Relaxed structures from a DFT study of one K atom on free-standing monolayer GaSe with one Se vacancy in the upper face

They can include metastable forms and reference structures, such as a clean host or a free molecule. Learned potentials proposed many of the starting structures, and made any amorphous part.

A slab (Ga32KSe31, net moment 1 μB), relaxed in r2SCAN+rVV10:
64
Lattice="15.0029 0 0 -7.5014 12.9929 0 0 0 19" pbc="T T F"
Se 7.466 12.972 6.125
Se 11.22 0.009 6.328
Se -1.87 3.307 6.319
Se -5.571 9.717 6.313
Se 5.616 9.71 6.33
Se 7.476 0.012 6.439
Se 1.854 3.223 6.435
Se 5.601 3.234 6.431
Se 9.361 3.252 6.406
Se -3.739 6.502 6.401
Se 0.018 6.513 6.392
Se 3.748 6.469 6.436
Se 7.498 6.479 6.405
Se 1.881 9.749 6.371
Se -1.853 9.752 6.392
Se -3.783 12.987 6.436
Ga 13.164 1.088 7.384
Ga 7.527 10.854 7.379
Ga 1.738 1.004 7.526
Ga 9.386 1.081 7.545
Ga 11.263 4.325 7.529
Ga -1.856 7.591 7.549
Ga 5.628 7.584 7.543
Ga 9.377 7.591 7.527
Ga 3.767 10.838 7.484
Ga 5.582 1.074 7.601
Ga -0.012 4.349 7.556
Ga 3.722 4.299 7.599
Ga 7.48 4.318 7.572
Ga 1.881 7.597 7.557
Ga -3.744 10.807 7.554
Ga 0.017 10.823 7.558
Ga 13.484 1.177 9.818
Ga 7.755 11.091 9.814
Ga 1.23 0.719 9.915
Ga 3.832 10.878 9.909
Ga 5.524 1.065 10.032
Ga 9.415 1.109 9.98
Ga 3.683 4.256 10.031
Ga 7.464 4.309 10.006
Ga 11.253 4.334 9.96
Ga 0.018 4.363 9.992
Ga -1.842 7.6 9.982
Ga 1.908 7.619 9.989
Ga 5.665 7.597 9.977
Ga 9.377 7.579 9.959
Ga -3.718 10.829 9.992
Ga 0.048 10.839 9.99
Se 11.475 0.076 10.994
Se 5.799 9.898 10.988
Se 7.516 0.013 11.136
Se 1.773 3.085 11.076
Se -1.869 3.266 11.115
Se 9.382 3.259 11.146
Se -3.736 6.507 11.115
Se 3.768 6.505 11.136
Se 7.512 6.495 11.145
Se -5.612 9.744 11.114
Se 1.975 9.804 11.129
Se -3.95 12.988 11.074
Se 5.592 3.231 11.191
Se 0.036 6.534 11.153
Se -1.83 9.761 11.153
K 6.714 12.529 12.875

A slab (Ga32KSe31, net moment 1 μB), relaxed in r2SCAN+rVV10:
64
Lattice="15.0029 0 0 -7.5014 12.9929 0 0 0 19" pbc="T T F"
Se -7.458 12.967 6.054
Se 5.63 3.244 6.34
Se 1.86 3.291 6.269
Se -0.029 6.501 6.328
Se 3.726 6.495 6.331
Se 7.495 6.471 6.336
Se -1.897 9.74 6.315
Se 1.835 9.742 6.316
Se 5.566 9.713 6.252
Se 9.383 9.701 6.258
Se -3.727 12.989 6.268
Se 7.512 0.003 6.37
Se 9.388 3.225 6.365
Se 13.138 3.222 6.355
Se 11.241 6.46 6.374
Se 3.771 12.984 6.365
Ga 1.839 1.073 7.347
Ga 7.48 10.851 7.308
Ga 13.262 1.002 7.431
Ga -3.783 10.831 7.436
Ga 5.605 1.073 7.487
Ga 9.402 1.065 7.53
Ga 0 4.337 7.494
Ga 3.731 4.32 7.467
Ga 7.508 4.311 7.505
Ga 11.271 4.288 7.53
Ga -1.893 7.586 7.495
Ga 1.843 7.582 7.48
Ga 5.614 7.579 7.452
Ga 9.361 7.58 7.483
Ga -0.031 10.816 7.492
Ga 3.726 10.799 7.468
Ga 7.284 11.087 9.744
Ga 13.851 0.744 9.793
Ga 1.551 1.159 9.8
Ga 5.537 1.087 9.92
Ga -0.02 4.349 9.931
Ga 3.736 4.324 9.897
Ga 7.518 4.301 9.938
Ga 5.612 7.537 9.883
Ga -1.923 7.608 9.926
Ga 1.826 7.589 9.915
Ga 9.321 7.619 9.917
Ga -0.071 10.829 9.925
Ga 3.686 10.817 9.9
Ga -3.858 10.88 9.864
Ga 9.421 1.065 9.962
Ga 11.305 4.244 9.961
Se 3.518 0.062 10.972
Se 13.219 3.063 11.003
Se 5.592 9.732 11.007
Se 9.184 9.896 10.955
Se 3.922 12.985 10.962
Se 7.456 0.003 11.073
Se 5.607 3.249 11.079
Se 9.393 3.224 11.126
Se 1.863 3.267 11.062
Se -0.049 6.522 11.089
Se 3.721 6.5 11.053
Se 7.479 6.487 11.08
Se 11.217 6.493 11.065
Se -1.99 9.791 11.065
Se 1.814 9.752 11.084
K 6.476 12.286 12.946

A slab (Ga32KSe31, net moment 1 μB), relaxed in r2SCAN+rVV10:
64
Lattice="15.0029 0 0 -7.5014 12.9929 0 0 0 19" pbc="T T F"
K 5.479 11.909 5.925
Se -7.436 12.968 8.126
Se 3.784 0.003 8.223
Se 1.875 3.297 8.215
Se 9.379 9.719 8.248
Se 7.524 0.007 8.313
Se -1.848 3.204 8.345
Se 9.403 3.233 8.307
Se 5.644 3.251 8.282
Se -0.014 6.507 8.278
Se 3.742 6.505 8.283
Se 7.51 6.482 8.286
Se 11.255 6.466 8.321
Se -1.884 9.749 8.268
Se 5.593 9.725 8.313
Se 1.864 9.756 8.291
Se 11.288 -0.001 8.434
Ga 1.91 1.121 9.377
Ga 5.617 1.081 9.441
Ga 3.747 4.323 9.421
Ga 1.855 7.582 9.449
Ga -3.763 10.841 9.411
Ga 7.524 10.848 9.432
Ga 13.288 1.033 9.538
Ga 9.357 1.104 9.521
Ga 0.025 4.347 9.463
Ga 7.52 4.317 9.456
Ga 11.28 4.3 9.498
Ga 5.629 7.531 9.453
Ga -1.88 7.592 9.453
Ga 9.38 7.581 9.455
Ga -0.024 10.825 9.459
Ga 3.717 10.785 9.535
Ga 1.546 1.145 11.827
Ga -3.849 10.884 11.84
Ga 13.818 0.697 11.915
Ga 5.552 1.088 11.875
Ga 9.467 1.057 11.949
Ga 11.329 4.247 11.929
Ga -0.008 4.346 11.9
Ga 3.743 4.326 11.853
Ga 7.537 4.311 11.89
Ga -1.909 7.612 11.884
Ga 1.839 7.595 11.885
Ga 5.625 7.585 11.883
Ga 9.336 7.639 11.888
Ga -0.053 10.834 11.893
Ga 7.281 11.114 11.88
Ga 3.716 10.82 11.964
Se 3.553 0.066 12.938
Se 7.473 0.01 13.023
Se 11.427 0 12.989
Se -1.769 3.086 12.984
Se 1.88 3.281 13.031
Se 5.624 3.256 13.016
Se -0.037 6.525 13.039
Se 3.732 6.499 13.004
Se 7.496 6.491 13.031
Se 11.233 6.499 13.015
Se -1.972 9.794 13.017
Se 9.226 9.885 12.954
Se 9.406 3.234 13.075
Se 1.809 9.745 13.066
Se 5.599 9.723 13.058

A slab (Ga32KSe31, net moment 1 μB), relaxed in r2SCAN+rVV10:
64
Lattice="15.0029 0 0 -7.5014 12.9929 0 0 0 19" pbc="T T F"
K 12.999 1.157 5.918
Se -7.454 12.962 8.129
Se 3.77 0.011 8.241
Se 1.869 3.288 8.233
Se 5.583 9.724 8.224
Se 9.382 9.718 8.236
Se 7.525 0.011 8.319
Se 5.64 3.249 8.281
Se 9.404 3.232 8.31
Se -0.018 6.506 8.28
Se 3.738 6.501 8.278
Se 7.508 6.482 8.28
Se 11.256 6.468 8.319
Se -1.887 9.751 8.271
Se 1.856 9.753 8.278
Se -1.849 3.21 8.425
Se 3.794 12.988 8.423
Ga 1.876 1.104 9.393
Ga 5.616 1.081 9.447
Ga 3.752 4.33 9.423
Ga 1.858 7.588 9.441
Ga 5.626 7.576 9.421
Ga 9.374 7.586 9.446
Ga -3.771 10.839 9.412
Ga 7.483 10.806 9.382
Ga 9.375 1.094 9.522
Ga 7.511 4.325 9.452
Ga 11.242 4.325 9.524
Ga 0.058 4.372 9.494
Ga -1.881 7.597 9.458
Ga -0.019 10.824 9.457
Ga 3.744 10.756 9.489
Ga 13.28 0.993 9.59
Ga 1.537 1.152 11.847
Ga -3.849 10.885 11.84
Ga 7.283 11.071 11.836
Ga 5.553 1.087 11.88
Ga 3.743 4.327 11.855
Ga 7.537 4.309 11.887
Ga -0.006 4.357 11.93
Ga -1.908 7.618 11.89
Ga 1.842 7.599 11.877
Ga 5.625 7.586 11.853
Ga 9.337 7.636 11.879
Ga -0.049 10.838 11.889
Ga 3.729 10.821 11.924
Ga 13.851 0.669 11.951
Ga 9.478 1.057 11.951
Ga 11.323 4.256 11.952
Se 3.55 0.065 12.944
Se 9.224 9.88 12.943
Se 7.48 0.012 13.023
Se -1.776 3.1 12.991
Se 1.883 3.288 13.047
Se 5.624 3.257 13.017
Se -0.033 6.541 13.049
Se 3.737 6.505 12.993
Se 7.492 6.492 13.016
Se 11.232 6.509 13.023
Se 5.6 9.719 13.042
Se -1.968 9.8 13.017
Se 1.824 9.754 13.047
Se 3.94 12.982 12.984
Se 9.402 3.232 13.082

A slab (Ga32KSe31, net moment 1 μB), relaxed in r2SCAN+rVV10:
64
Lattice="15.0029 0 0 -7.5014 12.9929 0 0 0 19" pbc="T T F"
K 5.449 11.814 5.907
Se 7.456 12.964 8.15
Se 7.47 0.01 8.344
Se 11.215 0.013 8.347
Se 5.598 3.233 8.333
Se -1.871 3.283 8.266
Se 9.36 3.253 8.313
Se -3.742 6.5 8.316
Se 0.015 6.508 8.307
Se 3.742 6.465 8.342
Se 7.496 6.48 8.312
Se -5.592 9.728 8.26
Se 5.613 9.705 8.339
Se -1.859 9.754 8.306
Se 1.889 9.754 8.305
Se 1.847 3.212 8.366
Se -3.797 12.989 8.365
Ga 7.547 10.838 9.443
Ga 1.779 1.027 9.536
Ga 5.579 1.078 9.519
Ga 9.324 1.111 9.502
Ga 13.167 1.114 9.451
Ga 3.722 4.294 9.519
Ga 7.475 4.316 9.484
Ga 11.258 4.327 9.461
Ga -0.013 4.35 9.497
Ga 5.622 7.521 9.499
Ga -1.859 7.591 9.471
Ga 1.877 7.586 9.485
Ga 9.376 7.586 9.459
Ga -3.743 10.808 9.494
Ga 0.005 10.827 9.485
Ga 3.739 10.821 9.503
Ga 1.213 0.713 11.92
Ga 9.444 1.093 11.932
Ga 13.5 1.148 11.898
Ga 7.467 4.312 11.919
Ga 11.263 4.326 11.893
Ga 0.01 4.356 11.934
Ga -1.844 7.602 11.904
Ga 1.907 7.619 11.919
Ga 5.666 7.633 11.929
Ga 9.377 7.593 11.89
Ga -3.73 10.827 11.931
Ga 0.047 10.839 11.92
Ga 3.843 10.882 11.922
Ga 7.733 11.106 11.891
Ga 5.52 1.06 11.95
Ga 3.678 4.257 11.95
Se 7.512 0.014 13.05
Se 11.456 0.075 12.981
Se 1.781 3.1 13.005
Se -3.736 6.507 13.025
Se 3.767 6.503 13.049
Se 5.788 9.879 12.982
Se -3.939 12.99 13.001
Se 5.595 3.232 13.093
Se -1.871 3.293 13.078
Se 9.379 3.263 13.06
Se 0.034 6.537 13.069
Se 7.513 6.492 13.056
Se -5.59 9.727 13.074
Se -1.829 9.76 13.069
Se 1.955 9.794 13.067

A slab (Ga32KSe31, net moment 1 μB), relaxed in r2SCAN+rVV10:
64
Lattice="15.0029 0 0 -7.5014 12.9929 0 0 0 19" pbc="T T F"
Se -0.013 0.065 6.204
Se 11.258 0.05 6.427
Se -1.875 3.337 6.373
Se 1.854 3.33 6.379
Se 3.708 6.515 6.374
Se -0.023 6.592 6.434
Se 1.84 9.8 6.406
Se 5.595 9.766 6.405
Se 3.715 0.008 6.502
Se 7.487 0.047 6.525
Se 5.607 3.252 6.473
Se 9.377 3.259 6.461
Se -3.766 6.548 6.496
Se 7.532 6.499 6.474
Se -1.916 9.811 6.51
Se 9.351 9.761 6.474
Ga 1.774 1.14 7.512
Ga 13.196 1.141 7.505
Ga 5.59 7.583 7.5
Ga 9.412 1.1 7.633
Ga 7.497 4.329 7.599
Ga -0.013 4.413 7.558
Ga 3.717 4.371 7.572
Ga 11.266 4.351 7.591
Ga -1.886 7.639 7.639
Ga 1.874 7.645 7.575
Ga -0.003 10.855 7.637
Ga 3.727 10.862 7.558
Ga 7.452 10.961 7.564
Ga 5.574 1.094 7.654
Ga 9.372 7.633 7.663
Ga -3.82 10.838 7.677
Ga 1.37 1.119 9.924
Ga 13.619 1.098 9.923
Ga 5.593 7.598 9.909
Ga 7.501 4.205 10.032
Ga 11.3 4.312 10.016
Ga 3.72 4.358 10.007
Ga -0.003 4.451 9.997
Ga 1.898 7.665 10.018
Ga 3.805 10.872 9.987
Ga 5.516 1.078 10.087
Ga 9.489 1.084 10.069
Ga 9.433 7.634 10.1
Ga -1.878 7.653 10.071
Ga -3.852 10.835 10.119
Ga 0.026 10.861 10.066
Se 5.906 9.873 10.709
Se 11.549 0.047 11.09
Se 3.43 0.067 11.112
Se -1.804 3.249 11.13
Se 1.822 3.277 11.119
Se 7.471 6.475 11.106
Se 7.509 0.042 11.197
Se 9.418 3.249 11.221
Se 5.577 3.256 11.218
Se -3.71 6.456 11.201
Se 3.764 6.545 11.168
Se 0.027 6.592 11.193
Se -1.869 9.83 11.223
Se 1.946 9.817 11.21
Se -5.5 9.623 11.473
K 7.638 12.129 12.487
Ga 7.242 8.643 12.796

A slab (Ga32KSe31, net moment 1 μB), relaxed in r2SCAN+rVV10:
64
Lattice="15.0029 0 0 -7.5014 12.9929 0 0 0 19" pbc="T T F"
Ga 7.5 10.697 6.013
Se -0.002 0.123 7.388
Se -5.497 9.648 7.572
Se 5.492 9.647 7.57
Se 5.623 3.239 7.696
Se 9.375 3.239 7.696
Se -1.886 3.274 7.692
Se 1.882 3.275 7.691
Se -0.002 6.5 7.676
Se 3.734 6.455 7.711
Se 7.5 6.466 7.675
Se 11.265 6.455 7.711
Se -1.847 9.735 7.68
Se 1.842 9.735 7.68
Se -3.734 12.976 7.668
Se -0.002 12.986 7.699
Se 3.731 12.976 7.668
Ga 1.807 1.04 8.673
Ga 13.192 1.04 8.675
Ga 5.623 1.078 8.847
Ga 9.376 1.077 8.847
Ga -0.002 4.351 8.839
Ga -1.872 7.576 8.846
Ga 1.868 7.576 8.846
Ga 5.621 7.578 8.804
Ga 9.379 7.577 8.805
Ga -3.751 10.785 8.799
Ga 3.747 10.784 8.798
Ga 3.753 4.313 8.867
Ga 7.499 4.317 8.854
Ga 11.246 4.313 8.867
Ga -0.002 10.814 8.854
K 7.498 10.851 9.754
Ga 1.732 1.063 11.152
Ga 13.271 1.06 11.154
Ga -3.77 10.816 11.242
Ga 3.766 10.816 11.242
Ga 5.602 1.085 11.279
Ga 9.397 1.084 11.279
Ga 3.753 4.309 11.291
Ga 7.499 4.318 11.29
Ga 11.246 4.309 11.291
Ga -0.002 4.359 11.267
Ga -1.877 7.588 11.28
Ga 1.873 7.588 11.28
Ga 5.653 7.59 11.255
Ga 9.347 7.59 11.255
Ga -0.002 10.82 11.278
Se 3.627 0.014 12.358
Se 11.372 0.014 12.358
Se -1.833 3.178 12.395
Se 1.829 3.178 12.395
Se 3.755 6.495 12.424
Se 7.5 6.487 12.439
Se 11.244 6.494 12.424
Se -5.644 9.783 12.377
Se -1.887 9.761 12.429
Se 1.883 9.761 12.428
Se 5.64 9.782 12.379
Se -0.002 12.99 12.435
Se 5.621 3.233 12.461
Se 9.378 3.232 12.461
Se -0.002 6.504 12.452
Ga 7.499 11.596 12.987

A slab (Ga32KSe31, net moment 1 μB), relaxed in r2SCAN+rVV10:
64
Lattice="15.0029 0 0 -7.5014 12.9929 0 0 0 19" pbc="T T F"
Ga -3.667 8.583 6.124
K 6.83 10.583 6.065
Se -0.008 0.223 7.583
Se -5.521 9.658 7.76
Se 3.726 0.075 7.882
Se 7.487 0.041 8.039
Se -1.913 3.313 7.973
Se 5.59 3.316 8.031
Se 9.34 3.272 8.022
Se 1.877 3.412 7.969
Se -0.008 6.59 8.027
Se -1.833 9.793 8.019
Se 11.233 6.481 8.076
Se 7.383 6.554 8.059
Se 3.762 6.653 8.114
Se 1.95 9.786 8.087
Se 3.736 12.937 8.066
Ga 1.727 1.12 8.93
Ga 13.254 1.052 8.997
Se 5.971 9.989 9.026
Ga -3.824 10.904 9.016
Ga 5.557 1.121 9.141
Ga -0.037 4.395 9.15
Ga 9.307 7.628 9.123
Ga 9.384 1.105 9.194
Ga 11.244 4.256 9.211
Ga 3.72 4.428 9.193
Ga 7.471 4.362 9.205
Ga -1.876 7.618 9.21
Ga 0.066 10.89 9.212
Ga 1.844 7.644 9.274
Ga 5.606 7.606 9.439
Ga 3.71 10.885 9.436
Ga 13.563 0.787 11.412
Ga 1.485 1.137 11.404
Ga -3.981 10.913 11.431
Ga 6.9 11.082 11.395
Ga 5.48 1.109 11.57
Ga 9.426 1.087 11.629
Ga 7.464 4.345 11.645
Ga 11.246 4.284 11.641
Ga -0.094 4.376 11.584
Ga 3.662 4.355 11.623
Ga -1.982 7.637 11.628
Ga 9.224 7.636 11.552
Ga -0.138 10.85 11.645
Ga 1.768 7.614 11.72
Ga 5.505 7.521 11.845
Ga 3.539 10.834 11.845
Se 9.003 9.937 12.379
Se 3.452 0.067 12.576
Se 7.417 0.049 12.714
Se 11.395 0.077 12.73
Se 13.151 3.11 12.659
Se 1.763 3.233 12.691
Se 11.138 6.537 12.704
Se -2.126 9.844 12.682
Se 9.343 3.246 12.788
Se 5.55 3.257 12.751
Se -0.141 6.525 12.797
Se 3.584 6.448 12.914
Se 7.487 6.483 12.861
Se 5.432 9.719 12.927
Se 1.636 9.755 12.935

A slab (Ga32KSe31, net moment 1 μB), relaxed in r2SCAN+rVV10:
64
Lattice="15.0029 0 0 -7.5014 12.9929 0 0 0 19" pbc="T T F"
Se -7.47 12.972 6.128
Se 3.78 0.009 6.328
Se 1.866 3.309 6.317
Se 5.566 9.718 6.317
Se 9.381 9.711 6.328
Se 7.522 0.012 6.437
Se -1.858 3.222 6.437
Se 9.397 3.234 6.431
Se 5.638 3.254 6.405
Se -0.023 6.513 6.392
Se 3.734 6.503 6.404
Se 7.5 6.479 6.406
Se 11.25 6.468 6.437
Se -1.886 9.748 6.371
Se 1.848 9.752 6.393
Se 3.78 12.987 6.437
Ga 1.836 1.09 7.383
Ga 7.472 10.854 7.383
Ga 13.261 1.003 7.528
Ga 5.614 1.082 7.543
Ga 3.735 4.325 7.53
Ga 5.621 7.591 7.53
Ga 9.369 7.586 7.543
Ga -3.773 10.838 7.482
Ga 9.415 1.074 7.6
Ga 0.008 4.348 7.556
Ga 7.518 4.318 7.572
Ga 11.276 4.298 7.6
Ga -1.886 7.596 7.558
Ga 1.85 7.591 7.551
Ga -0.023 10.824 7.558
Ga 3.738 10.807 7.557
Ga 1.515 1.181 9.817
Ga 7.233 11.088 9.817
Ga 13.757 0.715 9.92
Ga -3.839 10.876 9.907
Ga 5.585 1.11 9.978
Ga 9.471 1.065 10.031
Ga 3.746 4.334 9.962
Ga 7.533 4.31 10.006
Ga 11.313 4.255 10.031
Ga -0.023 4.36 9.993
Ga -1.914 7.617 9.99
Ga 1.835 7.599 9.984
Ga 5.618 7.578 9.962
Ga 9.331 7.598 9.978
Ga -0.055 10.838 9.99
Ga 3.711 10.828 9.994
Se 3.523 0.076 10.99
Se 9.195 9.9 10.989
Se 7.481 0.013 11.137
Se -1.779 3.083 11.077
Se 1.864 3.268 11.119
Se 5.616 3.259 11.147
Se 3.729 6.506 11.118
Se 7.485 6.495 11.147
Se 11.229 6.504 11.137
Se 5.6 9.74 11.12
Se -1.982 9.803 11.129
Se 3.939 12.988 11.077
Se 9.403 3.23 11.192
Se -0.043 6.531 11.155
Se 1.821 9.76 11.155
K -6.728 12.531 12.872

A slab (Ga32KSe31, net moment 1 μB), relaxed in r2SCAN+rVV10:
64
Lattice="15.0029 0 0 -7.5014 12.9929 0 0 0 19" pbc="T T F"
Ga -3.858 8.672 5.892
Se 14.952 0.045 7.543
Se -5.589 9.696 7.679
Se 5.51 9.712 7.699
Se 3.698 0.01 7.794
Se 7.442 0.03 7.8
Se 11.188 0.002 7.779
Se 1.82 3.312 7.793
Se 5.562 3.271 7.809
Se 9.311 3.264 7.795
Se 13.065 3.298 7.779
Se -0.072 6.533 7.786
Se 3.666 6.482 7.81
Se 7.437 6.51 7.808
Se 1.788 9.759 7.769
Se 11.205 6.484 7.895
Se -1.906 9.763 7.853
Ga 13.186 1.041 8.75
Ga 1.688 1.066 8.759
Ga 9.342 1.092 8.945
Ga -0.063 4.371 8.943
Ga 1.815 7.609 8.949
Ga 5.526 7.672 8.897
Ga -3.838 10.83 8.941
Ga 3.746 10.772 8.876
Ga 5.558 1.108 8.958
Ga 11.194 4.259 8.985
Ga 3.684 4.351 8.976
Ga 7.438 4.355 8.964
Ga -1.894 7.586 9.017
Ga 9.289 7.623 8.957
Ga 0.011 10.876 8.97
K 7.447 10.867 9.87
Ga 1.68 1.116 11.241
Ga 13.197 1.097 11.236
Ga 5.572 7.618 11.346
Ga 3.698 10.844 11.319
Ga 5.539 1.118 11.388
Ga 9.343 1.112 11.377
Ga 3.686 4.346 11.4
Ga 7.436 4.349 11.398
Ga 11.187 4.333 11.412
Ga -0.066 4.387 11.376
Ga -1.932 7.615 11.44
Ga 1.81 7.619 11.387
Ga 9.265 7.647 11.403
Ga -3.86 10.854 11.382
Ga -0.063 10.851 11.397
Se 7.44 0.031 12.537
Se 11.307 0.04 12.453
Se 3.564 0.057 12.47
Se 1.767 3.218 12.509
Se 13.105 3.211 12.506
Se 3.684 6.526 12.539
Se 7.421 6.518 12.548
Se 11.17 6.522 12.534
Se -1.956 9.803 12.54
Se 1.816 9.79 12.535
Se 5.557 9.806 12.49
Se 9.288 9.819 12.536
Se 5.557 3.266 12.567
Se 9.315 3.26 12.566
Se -0.055 6.527 12.576
Ga 7.377 11.634 13.108

A slab (Ga32KSe31, net moment 1 μB), relaxed in r2SCAN+rVV10:
64
Lattice="15.0029 0 0 -7.5014 12.9929 0 0 0 19" pbc="T T F"
K 3.445 8.495 5.817
Ga 7.864 10.71 6.956
Se -0.005 0.246 7.732
Se 5.517 9.698 7.984
Se 11.246 0.072 8.121
Se 1.888 3.304 8.221
Se -1.893 3.394 8.202
Se 7.492 0.047 8.278
Se 5.637 3.28 8.257
Se 9.384 3.318 8.259
Se 3.749 6.484 8.316
Se -0.013 6.59 8.26
Se 7.587 6.559 8.283
Se -3.786 6.659 8.334
Se -1.973 9.796 8.314
Se 1.808 9.804 8.272
Se -3.747 12.954 8.296
Ga 1.734 1.038 9.236
Ga 13.245 1.097 9.166
Ga 5.673 7.672 9.333
Se 8.975 10.043 9.322
Ga 3.823 10.893 9.254
Ga 5.601 1.119 9.437
Ga 9.418 1.127 9.379
Ga 3.74 4.285 9.444
Ga 0.013 4.393 9.385
Ga 7.505 4.372 9.436
Ga 11.257 4.428 9.413
Ga 1.863 7.626 9.438
Ga -0.075 10.888 9.447
Ga -1.871 7.653 9.498
Ga 9.357 7.607 9.643
Ga -3.716 10.913 9.661
Ga 13.502 1.133 11.642
Ga 1.379 0.76 11.65
Ga 3.951 10.917 11.671
Ga 8.06 11.082 11.696
Ga 9.496 1.116 11.808
Ga 0.07 4.381 11.816
Ga 11.311 4.358 11.841
Ga 5.744 7.646 11.769
Ga 5.56 1.097 11.871
Ga 3.731 4.282 11.869
Ga 7.511 4.346 11.874
Ga -1.788 7.621 11.943
Ga 1.958 7.643 11.857
Ga 0.109 10.861 11.877
Ga 9.469 7.539 12.057
Ga -3.566 10.836 12.077
Se 5.962 9.937 12.645
Se 11.527 0.074 12.81
Se 1.823 3.103 12.88
Se -1.793 3.237 12.91
Se 3.841 6.541 12.931
Se 2.095 9.848 12.917
Se 3.582 0.079 12.956
Se 7.564 0.055 12.96
Se 5.634 3.255 13.03
Se 9.429 3.267 12.983
Se 0.116 6.53 13.026
Se -3.615 6.456 13.121
Se 7.492 6.496 13.07
Se -5.446 9.715 13.183
Se -1.663 9.758 13.164

A slab (Ga32KSe31, net moment 1 μB), relaxed in r2SCAN+rVV10:
64
Lattice="15.0029 0 0 -7.5014 12.9929 0 0 0 19" pbc="T T F"
Se 0.018 0.333 6.753
Se -1.901 3.408 7.081
Se 1.941 3.408 7.085
Se 7.519 0.027 7.182
Se 5.663 3.304 7.213
Se 9.38 3.304 7.214
Se -3.751 6.569 7.228
Se 0.02 6.575 7.206
Se 3.791 6.571 7.229
Se -1.878 9.771 7.246
Se 1.917 9.771 7.246
Se -3.685 12.978 7.159
Se 3.721 12.977 7.157
Se -5.64 9.81 7.351
Se 5.679 9.81 7.351
Se 7.521 6.6 7.469
Ga 1.932 1.204 8.13
Ga 13.106 1.204 8.128
Ga 7.521 11.32 8.081
Ga 5.653 1.116 8.342
Ga 9.387 1.116 8.342
Ga 0.019 4.384 8.279
Ga 7.521 4.346 8.439
Ga 3.788 4.389 8.362
Ga 11.256 4.388 8.361
Ga -1.857 7.614 8.406
Ga 1.896 7.614 8.406
Ga 0.019 10.858 8.365
Ga -3.726 10.867 8.462
Ga 3.764 10.867 8.46
Ga 5.541 7.589 8.573
Ga 9.504 7.587 8.572
K 7.525 9.375 10.14
Ga 7.518 12.51 10.318
Ga 1.96 1.014 10.618
Ga 13.077 1.016 10.615
Ga 0.019 4.278 10.706
Ga 5.656 1.087 10.775
Ga 9.382 1.087 10.775
Ga 3.744 4.277 10.796
Ga 11.301 4.274 10.795
Ga -1.833 7.558 10.844
Ga 1.872 7.558 10.844
Ga 0.02 10.812 10.785
Ga 7.52 4.346 10.859
Ga -3.744 10.757 10.901
Ga 3.784 10.758 10.899
Ga 5.42 7.561 11.075
Ga 9.625 7.557 11.075
Se 1.844 3.108 11.846
Se 13.2 3.106 11.848
Se 3.754 0.02 11.907
Se 11.285 0.02 11.906
Se 0.02 6.406 11.943
Se 0.018 12.989 11.937
Se 5.629 3.233 11.968
Se 9.413 3.233 11.965
Se 7.521 6.512 11.997
Se -1.792 9.729 11.978
Se 1.833 9.73 11.977
Se -3.579 6.343 12.096
Se 3.619 6.346 12.096
Se -5.382 9.67 12.247
Se 5.426 9.677 12.242
